Relaxed crystal structures

Cu2Sb (P4/nmm), relaxed in LDA:
{"group": "P4/nmm", "origin": 1, "cell": {"a": 3.924, "c": 5.953}, "sites": [["Cu", "2a", 0, 0, 0], ["Cu", "2c", 0, 0.5, 0.2625], ["Sb", "2c", 0, 0.5, 0.6975]]}

Ba2Cu7Sb (P312), relaxed in r2SCAN:
{"group": "P312", "cell": {"a": 4.392, "c": 12.648}, "sites": [["Cu", "1c", "1/3", "2/3", 0], ["Sb", "1e", "2/3", "1/3", 0], ["Ba", "2g", 0, 0, 0.1947], ["Cu", "6l", 0.3375, -0.0001, 0.4182]]}

ZrCu5Sb (P4/nmm), relaxed in r2SCAN:
{"group": "P4/nmm", "origin": 1, "cell": {"a": 3.862, "c": 13.812}, "sites": [["Zr", "2c", 0, 0.5, 0.0738], ["Sb", "2c", 0, 0.5, 0.8579], ["Cu", "4f", 0, 0, 0.271], ["Cu", "2c", 0, 0.5, 0.3863], ["Cu", "2c", 0, 0.5, 0.6118], ["Cu", "2b", 0, 0, 0.5]]}

CaCu5Sb (P4/nmm), relaxed in r2SCAN:
{"group": "P4/nmm", "origin": 1, "cell": {"a": 4.27, "c": 12.449}, "sites": [["Ca", "2c", 0, 0.5, 0.1064], ["Sb", "2c", 0, 0.5, 0.8405], ["Cu", "4f", 0, 0, 0.2919], ["Cu", "2c", 0, 0.5, 0.398], ["Cu", "2c", 0, 0.5, 0.6062], ["Cu", "2b", 0, 0, 0.5]]}

CaCu5Sb (P21/m), relaxed in r2SCAN:
{"group": "P2_1/m", "cell": {"a": 4.35, "b": 4.239, "c": 12.354, "beta": 89.59}, "sites": [["Ca", "2e", 0.2472, 0.25, 0.1068], ["Cu", "2e", 0.3145, 0.25, 0.606], ["Cu", "2e", 0.3171, 0.25, 0.3998], ["Cu", "2e", 0.7995, 0.25, 0.705], ["Cu", "2e", 0.8145, 0.25, 0.2953], ["Cu", "2e", 0.8173, 0.25, 0.5], ["Sb", "2e", 0.2654, 0.25, 0.8394]]}

Y2Cu10Sb2H (P-4m2), relaxed in r2SCAN:
{"group": "P-4m2", "cell": {"a": 4.15, "c": 12.901}, "sites": [["H", "1a", 0, 0, 0], ["Y", "2g", 0, 0.5, 0.088], ["Sb", "2g", 0, 0.5, 0.8349], ["Cu", "2e", 0, 0, 0.2895], ["Cu", "2f", 0.5, 0.5, 0.2918], ["Cu", "2g", 0, 0.5, 0.3966], ["Cu", "2g", 0, 0.5, 0.604], ["Cu", "1d", 0, 0, 0.5], ["Cu", "1c", 0.5, 0.5, 0.5]]}

ThCu5Sb (P21/m), relaxed in r2SCAN:
{"group": "P2_1/m", "cell": {"a": 4.412, "b": 4.239, "c": 12.432, "beta": 89.21}, "sites": [["Th", "2e", 0.246, 0.25, 0.1001], ["Cu", "2e", 0.322, 0.25, 0.6013], ["Cu", "2e", 0.3271, 0.25, 0.3984], ["Cu", "2e", 0.8042, 0.25, 0.7007], ["Cu", "2e", 0.8321, 0.25, 0.2998], ["Cu", "2e", 0.8249, 0.25, 0.4998], ["Sb", "2e", 0.2656, 0.25, 0.8338]]}

VCu4Sb (P4/mmm), relaxed in r2SCAN:
{"group": "P4/mmm", "cell": {"a": 3.777, "c": 11.348}, "sites": [["V", "2f", 0, 0.5, 0], ["Sb", "2g", 0, 0, 0.1801], ["Cu", "2h", 0.5, 0.5, 0.1791], ["Cu", "4i", 0, 0.5, 0.3532], ["Cu", "1b", 0, 0, 0.5], ["Cu", "1d", 0.5, 0.5, 0.5]]}

V2Cu8Sb2H (P4/mmm), relaxed in r2SCAN:
{"group": "P4/mmm", "cell": {"a": 3.805, "c": 11.329}, "sites": [["H", "1c", 0.5, 0.5, 0], ["V", "2f", 0, 0.5, 0], ["Sb", "2g", 0, 0, 0.1814], ["Cu", "2h", 0.5, 0.5, 0.1895], ["Cu", "4i", 0, 0.5, 0.3556], ["Cu", "1b", 0, 0, 0.5], ["Cu", "1d", 0.5, 0.5, 0.5]]}

V3Cu11Sb2 (P4mm), relaxed in r2SCAN:
{"group": "P4mm", "cell": {"a": 3.794, "c": 14.598}, "sites": [["V", "2c", 0.5, 0, 0], ["Sb", "1a", 0, 0, 0.1421], ["Sb", "1a", 0, 0, 0.8598], ["V", "1b", 0.5, 0.5, 0.1361], ["Cu", "1b", 0.5, 0.5, 0.8626], ["Cu", "2c", 0.5, 0, 0.279], ["Cu", "2c", 0.5, 0, 0.727], ["Cu", "1a", 0, 0, 0.3934], ["Cu", "1b", 0.5, 0.5, 0.39], ["Cu", "1a", 0, 0, 0.6128], ["Cu", "1b", 0.5, 0.5, 0.6139], ["Cu", "2c", 0.5, 0, 0.5025]]}

V3Cu11Sb2 (P4mm), relaxed in LDA:
{"group": "P4mm", "cell": {"a": 3.714, "c": 14.41}, "sites": [["V", "2c", 0.5, 0, 0], ["Sb", "1a", 0, 0, 0.1416], ["Sb", "1a", 0, 0, 0.8602], ["V", "1b", 0.5, 0.5, 0.1354], ["Cu", "1b", 0.5, 0.5, 0.8606], ["Cu", "2c", 0.5, 0, 0.2772], ["Cu", "2c", 0.5, 0, 0.727], ["Cu", "1a", 0, 0, 0.3916], ["Cu", "1b", 0.5, 0.5, 0.3887], ["Cu", "1a", 0, 0, 0.6125], ["Cu", "1b", 0.5, 0.5, 0.6134], ["Cu", "2c", 0.5, 0, 0.5016]]}
